Relaxed structures: Fm-3m CaSe(100) on P-3m1 CaMg2As2(10-11)

6 cells of CaSe(100) on 3 of CaMg2As2(10-11), with [01-1] along [2-1-1-3]; the film is strained by +2.8% and −3.4% in the plane and +0.4% along its normal. The learned potential PET-MAD placed the film on the substrate, for up to three pairs of terminations. DFT then relaxed up to 6 Å on each side of the interface, with the rest of the substrate held and the rest of the film rigid, and the same atoms of each slab alone.

The interface (36 As, 60 Ca, 36 Mg and 42 Se atoms), relaxed in r2SCAN+rVV10:
174
Lattice="2.1677 8.031 0 -13.0063 0 0 0 0 51.84" pbc="T T F"
Mg -10.84 3.81 6.732
Mg -6.505 3.81 6.732
Mg -2.169 3.81 6.732
As -8.672 5.143 7.165
As -4.336 5.143 7.165
As -0.001 5.143 7.165
Ca -10.839 7.335 7.531
Ca -6.504 7.335 7.531
Ca -2.168 7.335 7.531
As -10.84 1.392 7.71
As -6.505 1.392 7.71
As -2.17 1.392 7.71
Mg -8.672 2.651 8.527
Mg -4.337 2.651 8.527
Mg -0.001 2.651 8.527
Mg -8.672 5.541 9.784
Mg -4.336 5.541 9.784
Mg -0.001 5.541 9.784
As -10.84 6.877 10.509
As -6.505 6.877 10.509
As -2.169 6.877 10.509
Ca -10.839 1.017 10.792
Ca -6.503 1.017 10.792
Ca -2.168 1.017 10.792
As -8.672 3.16 11.106
As -4.336 3.16 11.106
As -0.001 3.16 11.106
Mg -10.839 4.477 11.792
Mg -6.503 4.477 11.792
Mg -2.168 4.477 11.792
Mg -10.839 7.329 13.115
Mg -6.503 7.329 13.115
Mg -2.168 7.329 13.115
As -10.839 0.606 13.839
As -6.503 0.606 13.839
As -2.168 0.606 13.839
Ca -8.671 2.765 14.113
Ca -4.335 2.765 14.113
Ca 0 2.765 14.113
As -10.839 4.924 14.387
As -6.503 4.924 14.387
As -2.168 4.924 14.387
Mg -8.671 6.232 15.111
Mg -4.335 6.232 15.111
Mg 0 6.232 15.111
Mg -10.839 1.053 16.434
Mg -6.503 1.053 16.434
Mg -2.168 1.053 16.434
As -8.671 2.362 17.158
As -4.335 2.362 17.158
As 0 2.362 17.158
Ca -10.839 4.52 17.432
Ca -6.503 4.52 17.432
Ca -2.168 4.52 17.432
As -8.671 6.679 17.706
As -4.335 6.679 17.706
As 0 6.679 17.706
Mg -10.839 7.988 18.43
Mg -6.503 7.988 18.43
Mg -2.168 7.988 18.43
Mg -8.671 2.808 19.753
Mg -4.335 2.808 19.753
Mg 0 2.808 19.753
As -10.835 4.144 20.448
As -6.522 4.107 20.46
As -2.17 4.135 20.466
Ca -8.67 6.295 20.745
Ca 0.003 6.303 20.741
Ca -4.357 6.234 20.767
As -8.683 0.372 21.021
As -4.318 0.405 21.027
As 0.023 0.42 21.031
Mg -6.518 1.674 21.688
Mg -10.814 1.75 21.724
Mg -2.135 1.752 21.779
Mg -6.521 4.563 23.03
Mg -10.784 4.709 22.999
Mg -2.126 4.625 23.072
As 0.015 6.07 23.791
As -4.419 5.736 23.924
As -8.69 5.902 23.948
Ca -2.301 7.862 23.945
Ca -12.961 0.121 24.084
Ca -6.546 7.928 24.09
As -6.494 1.988 24.27
As -10.742 2.217 24.296
As -1.942 2.282 24.364
Mg -4.268 3.216 24.826
Mg -8.554 3.454 24.907
Mg 0.246 3.72 24.895
Ca -9.446 6.156 27.186
Se -6.933 7.611 27.216
Se -0.068 0.688 27.267
Ca -6.602 0.958 27.277
Ca -10.609 2.102 27.332
Se 0.947 4.692 27.32
Ca -5.518 5.083 27.298
Se -2.935 6.32 27.312
Ca -0.361 7.376 27.258
Se -4.192 2.367 27.395
Ca -1.667 3.475 27.427
Se -8.081 3.59 27.435
Ca -0.095 0.808 30.246
Se -9.5 6.195 30.229
Ca -2.995 6.253 30.246
Se -0.455 7.545 30.239
Ca -6.976 7.561 30.247
Se -6.627 0.883 30.268
Se -10.589 2.175 30.284
Ca -4.11 2.219 30.294
Ca -8.065 3.549 30.313
Se -1.557 3.512 30.297
Ca 0.98 4.84 30.275
Se -5.536 4.918 30.261
Ca -6.615 0.857 33.225
Se -0.112 0.857 33.225
Ca -10.589 2.196 33.225
Se -4.086 2.196 33.225
Se -8.06 3.534 33.225
Ca -1.557 3.534 33.225
Ca -5.531 4.873 33.225
Se 0.972 4.873 33.225
Ca -9.506 6.211 33.225
Se -3.002 6.211 33.225
Se -6.977 7.55 33.225
Ca -0.473 7.55 33.225
Se -6.615 0.857 36.196
Ca -0.112 0.857 36.196
Se -10.589 2.196 36.196
Ca -4.086 2.196 36.196
Ca -8.06 3.534 36.196
Se -1.557 3.534 36.196
Se -5.531 4.873 36.196
Ca 0.972 4.873 36.196
Se -9.506 6.211 36.196
Ca -3.002 6.211 36.196
Ca -6.977 7.55 36.196
Se -0.473 7.55 36.196
Ca -6.615 0.857 39.166
Se -0.112 0.857 39.166
Ca -10.589 2.196 39.166
Se -4.086 2.196 39.166
Se -8.06 3.534 39.166
Ca -1.557 3.534 39.166
Ca -5.531 4.873 39.166
Se 0.972 4.873 39.166
Ca -9.506 6.211 39.166
Se -3.002 6.211 39.166
Se -6.977 7.55 39.166
Ca -0.473 7.55 39.166
Se -6.614 0.859 42.109
Ca -0.11 0.86 42.148
Se -10.588 2.198 42.109
Ca -4.084 2.198 42.148
Ca -8.059 3.537 42.148
Se -1.556 3.536 42.109
Se -5.53 4.875 42.109
Ca 0.974 4.875 42.148
Se -9.504 6.213 42.109
Ca -3.001 6.214 42.148
Ca -6.975 7.552 42.148
Se -0.472 7.552 42.109
Ca -6.614 0.859 45.007
Ca -10.588 2.198 45.007
Ca -1.556 3.536 45.007
Ca -5.53 4.875 45.007
Ca -9.504 6.213 45.007
Ca -0.472 7.552 45.007
Se -0.11 0.859 45.124
Se -4.084 2.197 45.124
Se -8.058 3.536 45.124
Se 0.974 4.874 45.124
Se -3 6.213 45.124
Se -6.975 7.551 45.124

The strained slab of Fm-3m CaSe(100) alone (42 Ca and 42 Se atoms), relaxed in r2SCAN+rVV10:
84
Lattice="2.1677 8.031 0 -13.0063 0 0 0 0 32" pbc="T T F"
Se -0.114 0.859 7.076
Se -4.087 2.197 7.074
Se -8.059 3.536 7.074
Se 0.97 4.875 7.076
Se -3.002 6.214 7.075
Se -6.977 7.552 7.071
Ca -6.614 0.858 7.191
Ca -10.591 2.196 7.194
Ca -1.557 3.535 7.193
Ca -5.531 4.874 7.194
Ca -9.504 6.211 7.191
Ca -0.475 7.552 7.191
Ca -0.114 0.859 10.046
Ca -4.089 2.195 10.047
Ca -8.063 3.536 10.047
Ca 0.97 4.874 10.045
Ca -3.005 6.212 10.044
Ca -6.978 7.549 10.046
Se -6.618 0.859 10.089
Se -10.592 2.196 10.091
Se -1.56 3.537 10.089
Se -5.534 4.874 10.088
Se -9.507 6.213 10.089
Se -0.477 7.553 10.089
Ca -6.616 0.858 13.029
Se -0.113 0.858 13.029
Ca -10.59 2.197 13.029
Se -4.087 2.197 13.029
Se -8.061 3.535 13.029
Ca -1.558 3.535 13.029
Ca -5.532 4.874 13.029
Se 0.971 4.874 13.029
Ca -9.506 6.212 13.029
Se -3.003 6.212 13.029
Se -6.977 7.551 13.029
Ca -0.474 7.551 13.029
Se -6.616 0.858 16
Ca -0.113 0.858 16
Se -10.59 2.197 16
Ca -4.087 2.197 16
Ca -8.061 3.535 16
Se -1.558 3.535 16
Se -5.532 4.874 16
Ca 0.971 4.874 16
Se -9.506 6.212 16
Ca -3.003 6.212 16
Ca -6.977 7.551 16
Se -0.474 7.551 16
Ca -6.616 0.858 18.971
Se -0.113 0.858 18.971
Ca -10.59 2.197 18.971
Se -4.087 2.197 18.971
Se -8.061 3.535 18.971
Ca -1.558 3.535 18.971
Ca -5.532 4.874 18.971
Se 0.971 4.874 18.971
Ca -9.506 6.212 18.971
Se -3.003 6.212 18.971
Se -6.977 7.551 18.971
Ca -0.474 7.551 18.971
Se -6.615 0.86 21.913
Se -10.589 2.199 21.913
Se -1.557 3.537 21.913
Se -5.531 4.876 21.913
Se -9.505 6.214 21.913
Se -0.473 7.553 21.913
Ca -0.111 0.861 21.952
Ca -4.085 2.199 21.952
Ca -8.059 3.538 21.952
Ca 0.973 4.876 21.952
Ca -3.001 6.215 21.952
Ca -6.975 7.553 21.952
Ca -6.615 0.86 24.811
Ca -10.589 2.199 24.811
Ca -1.557 3.537 24.811
Ca -5.531 4.876 24.811
Ca -9.505 6.214 24.811
Ca -0.473 7.553 24.811
Se -0.111 0.86 24.929
Se -4.085 2.198 24.929
Se -8.059 3.537 24.929
Se 0.973 4.875 24.929
Se -3.001 6.214 24.929
Se -6.975 7.552 24.929
